Relaxed structures from a DFT study of these cases:
- an O vacancy near the interface of amorphous Al2O3 on amorphous In3GaZn2O8
- an O vacancy with added H near the interface of amorphous Al2O3 on amorphous In3GaZn2O8

They can include metastable forms and reference structures, such as a clean host or a free molecule. Learned potentials proposed many of the starting structures, and made any amorphous part.

A periodic cell (Al52Ga10HIn30O157Zn20, charge +3), relaxed in r2SCAN:
270
Lattice="11 0 0 0 11 0 0 0 26.1985" pbc="T T T"
O 0.323 10.045 0.217
O 7.533 9.456 0.266
In 8.217 3.506 0.401
O 5.424 7.108 0.378
In 2.543 3.713 0.618
Zn 3.608 0.312 0.739
Zn 6.92 0.23 0.778
O 9.173 5.191 0.97
Ga 5.695 5.265 0.979
O 6.017 3.221 1.114
In 3.426 7.427 1.112
In 9.397 9.1 1.089
O 1.296 7.713 1.164
O 3.833 5.19 1.397
In 0.061 6.007 1.419
Zn 0.052 2.401 1.624
O 9.188 2.225 1.689
O 3.271 9.653 1.718
O 3.301 2.017 1.878
Zn 1.337 9.709 1.955
O 1.027 3.963 2.27
O 5.846 0.114 2.406
O 9.442 7.471 2.401
O 0.869 0.776 2.559
O 8.857 10.517 2.576
In 5.346 2.126 2.75
O 6.488 5.694 2.678
Zn 8.424 5.728 2.689
O 3.968 7.242 3.151
Ga 2.35 1.536 3.446
Zn 4.122 5.162 3.389
Ga 10.329 0.092 3.51
Zn 8.887 2.726 3.512
In 4.289 9.464 3.541
O 0.566 6.499 3.624
O 0.231 9.425 3.617
O 7.172 1.97 3.908
O 9.426 4.515 3.99
Ga 10.19 7.725 4.106
In 7.266 10.706 4.119
O 4.707 3.501 4.184
O 6.148 8.937 4.209
O 3.55 0.367 4.26
In 0.638 4.425 4.315
Zn 2.321 7.103 4.256
In 6.379 6.892 4.54
O 10.06 1.511 4.611
O 2.656 5.277 4.812
O 1.778 2.564 4.873
O 8.516 7.126 4.994
O 2.955 8.698 5.186
Zn 1.186 9.467 5.332
In 6.336 2.87 5.598
O 8.835 10.174 5.564
O 6.826 4.984 5.664
O 10.829 8.101 5.897
Zn 4.316 0.518 6.013
O 6.354 0.517 5.973
In 8.937 5.029 6.023
In 3.165 3.855 6.138
O 0.08 4.809 6.327
O 5.181 6.946 6.281
In 9.152 1.048 6.461
Zn 1.19 1.544 6.477
O 4.547 2.38 6.623
O 8.168 2.968 6.745
In 8.841 8.415 6.795
O 1.284 10.62 6.817
Zn 0.372 6.56 7.04
In 3.859 8.256 7.078
Zn 5.845 5.462 7.303
O 10.672 1.741 7.618
O 9.339 6.459 7.638
O 4.298 10.321 7.601
O 2.129 2.83 7.697
O 1.752 7.771 7.862
O 7.158 8.793 7.976
In 6.414 10.798 7.986
O 4.169 4.716 8.096
Ga 0.886 9.48 8.167
O 8.326 0.586 8.389
In 4.006 2.564 8.69
In 7.778 2.783 8.827
O 10.142 9.214 8.822
O 6.824 4.847 8.944
O 5.941 1.711 8.966
In 0.402 3.033 9.001
Zn 8.647 5.617 9.223
O 4.333 8.02 9.192
O 9.487 3.87 9.653
Zn 2.26 7.518 9.784
In 6.516 8.11 9.814
O 1.748 9.723 9.799
In 3.859 10.132 9.756
In 4.817 5.247 10.049
In 9.297 0.063 10.122
O 3.216 1.143 10.059
O 5.983 10.134 10.243
Ga 10.134 8.058 10.337
O 1.799 3.695 10.391
O 8.479 7.191 10.424
O 10.79 1.442 10.523
O 0.518 6.913 10.603
Zn 1.43 0.454 10.691
O 4.648 3.287 10.727
O 7.992 1.708 10.9
Zn 6.048 1.912 10.989
O 3.196 6.341 11.044
O 5.984 6.558 11.218
Ga 2.996 2.682 11.511
O 9.814 9.5 11.552
In 9.421 2.961 11.714
In 1.468 5.299 11.76
O 3.63 9.532 11.922
Zn 7.818 6.371 12.143
Zn 5.498 10.367 12.207
In 4.434 7.517 12.338
O 2.069 1.268 12.375
O 10.826 4.199 12.507
O 7.942 4.448 12.604
O 5.437 1.215 12.715
O 3.026 4.071 12.749
O 6.121 8.704 12.835
Ga 9.892 8.843 13.301
O 9.971 1.609 13.498
O 8.586 7.527 13.564
In 2.423 9.532 13.629
Ga 0.84 1.462 13.682
O 0.625 8.318 13.66
O 3.302 7.573 14.018
Al 0.054 4.258 14.234
O 1.21 5.569 14.206
Al 7.951 4.326 14.316
Ga 5.975 1.335 14.408
Zn 3.123 4.515 14.497
In 7.089 8.72 14.622
O 1.201 10.936 14.639
O 7.411 2.659 14.847
O 1.052 2.919 14.78
O 9.376 9.828 14.844
Al 0.873 7.11 14.944
O 9.537 4.604 15.098
O 6.537 10.713 15.051
O 7.217 5.606 15.314
In 9.384 0.921 15.375
O 3.106 9.46 15.687
H 7.384 2.737 15.845
O 3.992 5.78 15.827
O 10.312 7.269 15.805
Al 3.638 7.697 15.858
O 5.614 7.689 15.914
Al 8.837 6.29 16.035
O 5.23 1.602 16.085
Al 5.695 5.844 16.339
O 1.943 7.015 16.313
Al 9.828 8.909 16.346
Al 1.854 10.54 16.328
O 2.966 3.614 16.36
Al 1.271 2.692 16.61
O 8.14 8.152 16.596
O 10.46 2.154 16.722
Al 2.322 5.322 16.815
Al 6.262 0.253 16.859
O 8.111 0.358 16.934
O 2.089 1.169 16.906
Al 4.469 2.907 17.049
O 0.655 4.419 17.035
O 0.292 9.739 16.969
O 5.713 4.175 17.133
Al 9.859 3.78 17.302
O 8.087 3.008 17.496
O 8.892 5.314 17.511
Al 6.498 8.185 17.509
O 5.552 9.782 17.477
O 6.559 6.35 17.931
O 3.901 7.737 17.904
Al 7.267 4.532 18.016
O 2.588 10.24 18.201
Al 8.056 1.456 18.328
Al 4.096 9.397 18.39
O 2.579 5.36 18.545
O 6.369 1.046 18.613
O 4.046 2.161 18.552
Al 0.864 9.611 18.722
Al 2.491 1.14 18.783
O 1.381 2.64 18.78
O 10.093 3.515 19.122
Al 2.817 7.004 19.113
Al 1.159 4.42 19.181
O 1.373 7.994 19.247
O 6.803 8.446 19.248
O 10.169 9.098 19.277
O 0.774 0.27 19.514
O 9.274 0.961 19.474
Al 10.841 1.917 19.529
O 0.038 5.75 19.482
Al 7.198 6.743 19.703
O 7.5 4.698 19.79
Al 5.075 1.547 19.905
Al 10.651 7.435 19.94
Al 9.419 5.032 19.961
O 8.907 6.795 20.041
O 4.492 9.382 20.128
Al 9.419 10.346 20.248
O 3.357 0.806 20.427
Al 6.276 9.681 20.464
O 3.495 6.742 20.725
O 5.904 2.824 20.943
O 1.82 4.294 20.942
O 5.976 6.31 20.909
O 7.939 10.012 21.015
O 5.809 0.367 21.117
O 0.383 1.939 21.255
Al 6.152 4.567 21.301
Al 0.864 0.221 21.452
O 1.894 9.781 21.46
Al 3.624 10.289 21.452
O 9.828 4.622 21.634
Al 2.905 5.443 21.737
O 0.079 7.42 21.664
O 10.311 10.462 21.741
Al 4.894 7.439 21.799
O 6.142 8.729 22.048
Al 1.312 3.084 22.124
Al 6.558 1.636 22.224
O 4.343 4.529 22.267
Al 1.616 8.155 22.403
Al 0.061 5.757 22.554
O 3.524 8.458 22.602
O 8.18 2.3 22.677
Al 7.576 9.549 22.678
O 7.162 4.827 22.812
O 1.846 6.319 22.842
O 2.701 2.374 22.99
Al 8.81 4.109 22.997
O 4.006 10.952 23.162
O 0.982 0.4 23.377
O 0.61 4.06 23.359
Al 10.423 10.014 23.434
O 7.03 0.073 23.498
Al 4.121 3.28 23.481
O 8.973 8.892 23.511
O 5.557 2.255 23.636
O 5.047 6.713 23.57
Al 2.626 0.799 23.814
O 9.733 5.856 23.774
O 0.705 8.817 23.877
Al 6.463 5.805 24.13
Al 4.069 8.061 24.233
Al 8.562 1.534 24.255
Al 5.403 10.9 24.285
Al 9.187 7.356 24.441
O 9.83 0.333 24.583
O 9.335 3.332 24.62
O 7.462 7.131 24.797
O 5.333 9.191 24.822
Al 0.057 3.824 24.991
O 3.978 3.346 25.258
Al 0.528 0.577 25.374
O 2.757 8.003 25.351
O 2.348 0.504 25.489
O 6.42 4.627 25.454
O 7.433 1.79 25.619
Al 5.668 2.592 25.554
Al 0.96 8.386 25.634
O 5.169 0.779 25.819
O 10.214 7.735 25.813
Al 6.492 8.249 25.797
O 0.516 2.309 25.865
O 0.984 4.949 25.978

A periodic cell (Al52Ga10HIn30O157Zn20, charge +3), relaxed in r2SCAN:
270
Lattice="11 0 0 0 11 0 0 0 26.1985" pbc="T T T"
O 0.333 10.054 0.225
O 7.539 9.463 0.275
In 8.222 3.511 0.412
O 5.428 7.112 0.385
In 2.548 3.714 0.629
Zn 3.619 0.313 0.746
Zn 6.927 0.239 0.781
O 9.184 5.192 0.979
Ga 5.7 5.269 0.988
O 6.022 3.226 1.119
In 3.43 7.429 1.12
In 9.403 9.107 1.099
O 1.302 7.719 1.173
O 3.839 5.193 1.405
In 0.07 6.012 1.432
Zn 0.057 2.399 1.636
O 9.192 2.224 1.693
O 3.28 9.654 1.725
O 3.31 2.018 1.885
Zn 1.346 9.715 1.963
O 1.036 3.959 2.282
O 5.853 0.117 2.408
O 9.45 7.473 2.408
O 0.877 0.774 2.568
O 8.866 10.519 2.583
O 6.497 5.696 2.683
Zn 8.433 5.729 2.699
In 5.353 2.129 2.756
O 3.972 7.241 3.159
Zn 4.123 5.162 3.398
Ga 10.338 0.089 3.519
Ga 2.359 1.535 3.451
Zn 8.894 2.725 3.517
O 0.572 6.496 3.631
O 0.24 9.424 3.627
In 4.293 9.463 3.55
O 7.178 1.97 3.913
O 9.433 4.513 3.997
Ga 10.197 7.725 4.112
In 7.271 10.704 4.12
O 4.714 3.503 4.191
O 6.154 8.934 4.209
O 3.557 0.365 4.268
In 0.646 4.421 4.325
Zn 2.326 7.101 4.265
In 6.384 6.889 4.545
O 10.066 1.51 4.614
O 2.661 5.276 4.824
O 1.788 2.562 4.878
O 8.522 7.121 4.997
O 2.959 8.697 5.193
Zn 1.189 9.463 5.346
In 6.343 2.87 5.602
O 8.843 10.167 5.562
O 6.834 4.983 5.671
O 10.832 8.097 5.905
Zn 4.325 0.516 6.021
O 6.361 0.507 5.973
In 8.944 5.021 6.031
In 3.176 3.852 6.147
O 0.086 4.806 6.335
O 5.186 6.944 6.286
In 9.155 1.042 6.461
Zn 1.202 1.534 6.473
O 4.561 2.378 6.629
O 8.168 2.961 6.752
In 8.844 8.407 6.793
O 1.29 10.613 6.833
Zn 0.379 6.556 7.05
In 3.863 8.252 7.083
Zn 5.848 5.457 7.309
O 10.68 1.748 7.598
O 9.346 6.456 7.645
O 4.308 10.315 7.608
O 2.144 2.813 7.697
O 1.758 7.769 7.867
O 7.168 8.781 7.984
In 6.424 10.785 7.985
O 4.176 4.711 8.106
Ga 0.895 9.476 8.186
O 8.336 0.567 8.384
In 4.015 2.556 8.699
In 7.777 2.76 8.834
O 10.153 9.21 8.853
O 5.944 1.686 8.973
In 0.416 3.014 8.996
O 6.83 4.841 8.95
Zn 8.661 5.591 9.221
O 4.343 8.015 9.193
O 9.496 3.844 9.636
Zn 2.276 7.516 9.787
In 6.517 8.092 9.817
O 1.765 9.71 9.815
In 3.879 10.125 9.768
In 9.284 0.025 10.13
O 3.228 1.128 10.069
In 4.841 5.23 10.064
Ga 10.144 8.035 10.35
O 6.003 10.111 10.267
O 1.824 3.662 10.385
O 8.488 7.162 10.43
O 10.79 1.403 10.502
O 0.532 6.895 10.591
Zn 1.44 0.448 10.699
O 4.667 3.27 10.725
O 7.996 1.672 10.892
Zn 6.051 1.874 11.007
O 3.212 6.332 11.042
O 5.987 6.561 11.243
Ga 3.022 2.655 11.521
O 9.737 9.439 11.582
In 9.444 2.921 11.686
In 1.496 5.278 11.738
O 3.65 9.508 11.924
Zn 7.857 6.339 12.117
Zn 5.512 10.343 12.237
O 2.067 1.26 12.388
In 4.42 7.502 12.364
O 10.838 4.198 12.452
O 7.918 4.43 12.509
O 5.371 1.188 12.708
O 3.069 4.067 12.739
O 6.126 8.673 12.89
Ga 9.869 8.809 13.335
O 9.999 1.629 13.464
O 0.63 8.34 13.601
In 2.44 9.572 13.619
Ga 0.832 1.454 13.701
O 8.564 7.412 13.708
O 3.247 7.578 14.029
Al 7.932 4.115 14.201
Al 0.026 4.283 14.178
O 1.203 5.572 14.187
Ga 6.017 1.416 14.376
H 6.731 6.14 14.432
Zn 2.995 4.313 14.528
O 7.529 2.479 14.603
O 1.228 10.935 14.638
In 7.113 8.828 14.658
O 1.058 2.96 14.756
O 9.327 9.865 14.813
O 9.461 4.724 14.903
Al 0.95 7.148 14.886
O 6.53 10.766 15.038
O 6.98 5.489 15.106
In 9.133 1.083 15.303
O 3.115 9.468 15.694
Al 8.958 6.317 15.841
O 10.382 7.347 15.758
O 3.927 5.78 15.868
O 5.63 7.637 15.899
Al 3.617 7.699 15.867
O 5.212 1.625 16.061
O 1.922 7.045 16.324
Al 9.84 8.969 16.321
Al 1.853 10.55 16.327
O 2.938 3.606 16.382
Al 5.567 5.836 16.471
O 10.395 2.215 16.643
Al 1.212 2.702 16.609
O 8.158 8.145 16.554
Al 6.24 0.278 16.84
Al 2.287 5.345 16.814
O 2.043 1.184 16.907
O 8.09 0.334 16.962
Al 4.462 2.899 17.046
O 0.616 4.437 17.029
O 0.301 9.76 16.976
O 5.701 4.177 17.178
O 8.812 5.297 17.295
Al 9.815 3.764 17.369
O 5.56 9.765 17.426
Al 6.532 8.185 17.492
O 8.117 3.003 17.69
O 6.551 6.356 17.939
O 3.902 7.736 17.902
Al 7.274 4.521 18.028
O 2.601 10.261 18.198
Al 8.026 1.415 18.366
Al 4.109 9.406 18.367
O 2.544 5.374 18.548
O 6.334 0.998 18.636
O 4.037 2.164 18.552
Al 0.868 9.631 18.72
Al 2.48 1.153 18.78
O 1.363 2.649 18.777
Al 2.808 7.015 19.115
O 10.146 3.57 19.172
Al 1.113 4.434 19.181
O 6.815 8.46 19.236
O 1.381 8.023 19.262
O 10.176 9.12 19.286
O 0.782 0.282 19.531
O 9.283 0.975 19.497
O 0.014 5.793 19.469
Al 10.843 1.93 19.563
Al 7.202 6.757 19.714
O 7.533 4.754 19.794
Al 5.061 1.554 19.913
Al 9.425 5.07 20.028
Al 10.658 7.469 19.954
O 8.909 6.831 20.069
O 4.501 9.412 20.109
Al 9.431 10.361 20.263
O 3.348 0.833 20.438
Al 6.28 9.702 20.451
O 3.497 6.754 20.724
O 5.92 2.84 20.933
O 1.797 4.316 20.948
O 5.972 6.319 20.912
O 7.939 10.043 21.015
O 5.79 0.38 21.142
O 0.387 1.947 21.281
Al 6.145 4.582 21.317
Al 3.644 10.319 21.448
Al 0.878 0.229 21.468
O 1.915 9.797 21.477
O 9.845 4.636 21.674
Al 2.903 5.455 21.732
O 0.097 7.427 21.677
Al 4.897 7.448 21.806
O 10.323 10.466 21.754
O 6.149 8.739 22.036
Al 1.316 3.101 22.138
Al 6.559 1.652 22.23
O 4.342 4.536 22.261
Al 1.633 8.17 22.413
Al 0.081 5.773 22.588
O 3.537 8.462 22.61
O 8.183 2.312 22.687
Al 7.577 9.561 22.676
O 7.168 4.841 22.82
O 1.865 6.331 22.858
O 2.706 2.384 22.997
Al 8.813 4.116 23.021
O 4.012 10.961 23.173
O 0.988 0.408 23.395
O 0.629 4.075 23.382
Al 10.428 10.019 23.446
O 7.036 0.082 23.506
Al 4.122 3.295 23.488
O 8.973 8.901 23.511
O 5.564 2.279 23.637
O 5.057 6.718 23.576
Al 2.634 0.809 23.825
O 9.746 5.869 23.799
O 0.712 8.824 23.886
Al 6.472 5.815 24.144
Al 4.076 8.062 24.242
Al 8.564 1.536 24.262
Al 5.408 10.9 24.292
Al 9.191 7.371 24.452
O 9.834 0.338 24.593
O 9.343 3.339 24.632
O 7.468 7.14 24.809
O 5.341 9.193 24.827
Al 0.063 3.833 25.009
O 3.982 3.358 25.265
Al 0.538 0.585 25.381
O 2.764 8.009 25.36
O 2.358 0.517 25.501
O 6.428 4.633 25.462
O 7.438 1.798 25.625
Al 5.673 2.602 25.558
Al 0.967 8.395 25.644
O 5.176 0.788 25.82
O 10.218 7.752 25.822
Al 6.498 8.256 25.809
O 0.523 2.316 25.877
O 0.992 4.958 25.994

A periodic cell (Al52Ga10HIn30O157Zn20, charge +3), relaxed in r2SCAN:
270
Lattice="11 0 0 0 11 0 0 0 26.1985" pbc="T T T"
O 0.322 10.043 0.222
O 7.531 9.453 0.274
In 8.22 3.505 0.391
O 5.428 7.102 0.392
In 2.539 3.704 0.619
Zn 3.611 0.301 0.737
Zn 6.918 0.23 0.771
O 9.174 5.181 0.988
Ga 5.697 5.258 0.982
O 6.013 3.219 1.117
In 3.425 7.417 1.116
In 9.399 9.098 1.084
O 1.296 7.71 1.175
O 3.832 5.182 1.401
In 0.059 6.005 1.42
Zn 0.051 2.393 1.623
O 9.186 2.219 1.681
O 3.274 9.644 1.72
O 3.308 2.009 1.88
Zn 1.34 9.705 1.954
O 1.031 3.946 2.282
O 5.847 0.106 2.408
O 9.439 7.468 2.402
O 0.87 0.763 2.555
O 8.861 10.511 2.572
In 5.347 2.122 2.748
O 6.487 5.681 2.688
Zn 8.425 5.722 2.701
O 3.97 7.233 3.157
Ga 2.349 1.522 3.436
Zn 4.117 5.154 3.386
Ga 10.331 0.082 3.509
Zn 8.89 2.727 3.498
In 4.293 9.454 3.536
O 0.562 6.483 3.629
O 0.234 9.416 3.622
O 7.176 1.969 3.898
O 9.431 4.507 4.007
Ga 10.192 7.717 4.1
In 7.272 10.693 4.101
O 4.702 3.494 4.195
Zn 2.317 7.091 4.25
O 6.148 8.926 4.214
O 3.54 0.348 4.26
In 0.636 4.41 4.327
In 6.374 6.88 4.539
O 10.066 1.513 4.595
O 2.65 5.266 4.814
O 1.787 2.548 4.868
O 8.518 7.11 4.991
O 2.951 8.684 5.184
Zn 1.183 9.454 5.336
O 8.851 10.168 5.544
In 6.349 2.858 5.592
O 6.832 4.971 5.661
O 6.361 0.501 5.948
O 10.83 8.082 5.898
Zn 4.322 0.493 6.002
In 8.938 5.015 6.039
In 3.198 3.821 6.1
O 5.185 6.927 6.289
In 9.155 1.048 6.438
O 0.083 4.784 6.358
Zn 1.209 1.516 6.458
O 4.57 2.349 6.62
O 8.167 2.958 6.752
In 8.847 8.399 6.768
O 1.294 10.601 6.827
Zn 0.363 6.546 7.053
In 3.85 8.24 7.064
Zn 5.87 5.445 7.305
O 10.683 1.749 7.573
O 4.31 10.303 7.598
O 2.159 2.808 7.678
O 9.33 6.448 7.657
O 1.742 7.758 7.866
O 7.157 8.787 7.917
In 6.423 10.786 7.951
O 4.176 4.683 8.063
Ga 0.894 9.47 8.18
O 8.33 0.573 8.361
In 4.028 2.534 8.678
In 7.794 2.776 8.839
O 10.149 9.209 8.842
In 0.425 3.076 8.913
O 5.957 1.681 8.966
O 6.836 4.83 8.95
O 4.333 7.991 9.163
Zn 8.66 5.602 9.269
O 9.522 3.848 9.646
In 6.485 8.067 9.719
Zn 2.216 7.526 9.792
O 1.775 9.695 9.809
In 3.89 10.108 9.764
O 3.256 1.121 10.05
In 4.739 5.246 10.003
In 9.295 10.996 10.068
O 6.017 10.09 10.239
O 10.825 1.365 10.416
O 1.761 3.686 10.404
O 8.435 7.218 10.42
Ga 10.108 8.053 10.366
O 0.478 6.896 10.599
Zn 1.482 0.442 10.694
O 4.674 3.284 10.732
O 8.019 1.715 10.88
Zn 6.025 1.771 10.957
O 3.146 6.334 11.021
O 5.928 6.539 11.155
Ga 3.011 2.711 11.513
In 9.65 2.725 11.643
O 9.795 9.503 11.564
In 1.415 5.302 11.775
O 3.685 9.493 11.926
H 6.901 4.366 12.216
Zn 7.664 6.771 12.223
Zn 5.573 10.264 12.239
In 4.413 7.466 12.327
O 2.076 1.31 12.353
O 10.698 4.231 12.482
O 5.442 1.12 12.68
O 3.032 4.112 12.741
O 7.665 4.72 12.686
O 6.199 8.557 12.831
O 10.067 1.512 13.419
Ga 9.924 8.95 13.354
Ga 0.903 1.438 13.727
O 8.636 7.609 13.65
O 0.645 8.356 13.667
In 2.487 9.507 13.652
O 3.331 7.55 14.024
O 1.152 5.604 14.12
Al 0.007 4.281 14.204
Ga 6.069 1.393 14.357
Al 7.865 4.243 14.411
O 7.552 2.521 14.509
Zn 3.097 4.51 14.509
O 1.315 10.924 14.629
O 1.044 2.961 14.746
In 7.087 8.751 14.684
Al 0.845 7.122 14.939
O 9.392 9.937 14.864
O 9.486 4.671 15.005
O 6.501 10.715 15.018
In 9.169 1.11 15.296
O 7.187 5.585 15.363
O 3.125 9.428 15.719
O 10.301 7.314 15.811
O 3.995 5.772 15.851
Al 3.642 7.673 15.882
O 5.614 7.688 15.941
O 5.25 1.641 16.03
Al 8.847 6.285 16.003
O 1.934 6.982 16.288
Al 9.823 8.975 16.346
Al 1.875 10.533 16.338
O 2.957 3.613 16.35
Al 5.691 5.849 16.39
Al 1.24 2.702 16.591
O 8.137 8.202 16.604
O 10.421 2.202 16.651
Al 6.236 0.281 16.831
Al 2.316 5.311 16.84
O 8.073 0.373 16.925
O 2.057 1.179 16.892
Al 4.487 2.914 17.026
O 0.643 4.426 17.029
O 0.32 9.737 16.974
O 5.707 4.191 17.192
Al 9.846 3.768 17.369
O 8.905 5.321 17.492
Al 6.512 8.206 17.525
O 5.549 9.794 17.466
O 8.134 3.024 17.642
O 3.883 7.735 17.914
Al 7.282 4.532 18.036
O 6.575 6.372 17.96
O 2.598 10.265 18.201
Al 8.033 1.44 18.339
Al 4.096 9.402 18.382
O 4.047 2.156 18.52
O 6.348 1.028 18.631
O 2.555 5.362 18.567
Al 0.865 9.625 18.721
Al 2.492 1.157 18.765
O 1.379 2.638 18.779
Al 2.805 7.007 19.129
O 10.167 3.553 19.175
Al 1.12 4.419 19.197
O 1.38 8.021 19.269
O 6.808 8.471 19.263
O 10.167 9.115 19.278
O 0.776 0.271 19.531
O 9.281 0.971 19.473
O 0.036 5.788 19.494
Al 10.851 1.917 19.554
Al 7.202 6.764 19.718
O 7.519 4.733 19.816
Al 5.067 1.564 19.894
Al 9.425 5.067 19.991
Al 10.654 7.464 19.957
O 8.909 6.827 20.074
O 4.49 9.403 20.124
Al 9.42 10.36 20.253
O 3.352 0.845 20.422
Al 6.271 9.705 20.466
O 3.495 6.748 20.735
O 5.907 2.839 20.935
O 5.977 6.326 20.924
O 1.808 4.298 20.953
O 7.932 10.056 21.023
O 5.774 0.38 21.141
O 0.383 1.936 21.278
Al 6.167 4.582 21.298
Al 3.648 10.343 21.438
Al 0.869 0.22 21.461
O 1.925 9.805 21.487
O 9.836 4.636 21.655
Al 2.903 5.445 21.739
O 0.091 7.436 21.681
O 10.318 10.454 21.747
Al 4.892 7.448 21.811
Al 1.314 3.086 22.136
O 6.141 8.746 22.052
Al 6.547 1.654 22.221
O 4.34 4.533 22.272
Al 1.636 8.164 22.414
Al 0.071 5.766 22.569
O 3.526 8.444 22.624
O 8.176 2.299 22.678
Al 7.579 9.558 22.679
O 7.17 4.827 22.817
O 1.851 6.319 22.854
O 2.701 2.369 23
Al 8.814 4.102 23.003
O 4.008 10.954 23.173
O 0.973 0.401 23.4
O 0.617 4.061 23.372
Al 10.426 10.009 23.439
O 7.038 0.077 23.516
Al 4.117 3.285 23.484
O 8.972 8.89 23.512
O 5.559 2.268 23.639
O 5.06 6.712 23.585
Al 2.624 0.793 23.823
O 9.746 5.856 23.794
O 0.712 8.819 23.889
Al 6.473 5.802 24.136
Al 4.072 8.05 24.247
Al 8.542 1.51 24.25
Al 5.404 10.89 24.29
Al 9.19 7.357 24.445
O 9.82 0.324 24.592
O 9.333 3.327 24.624
O 7.469 7.127 24.811
O 5.332 9.186 24.836
Al 0.053 3.823 24.996
O 3.977 3.348 25.263
Al 0.525 0.574 25.371
O 2.758 7.992 25.364
O 2.348 0.501 25.5
O 6.427 4.623 25.461
O 7.428 1.788 25.624
Al 5.666 2.592 25.554
Al 0.962 8.383 25.64
O 5.169 0.778 25.82
O 10.217 7.732 25.82
Al 6.494 8.243 25.805
O 0.518 2.307 25.869
O 0.98 4.945 25.99
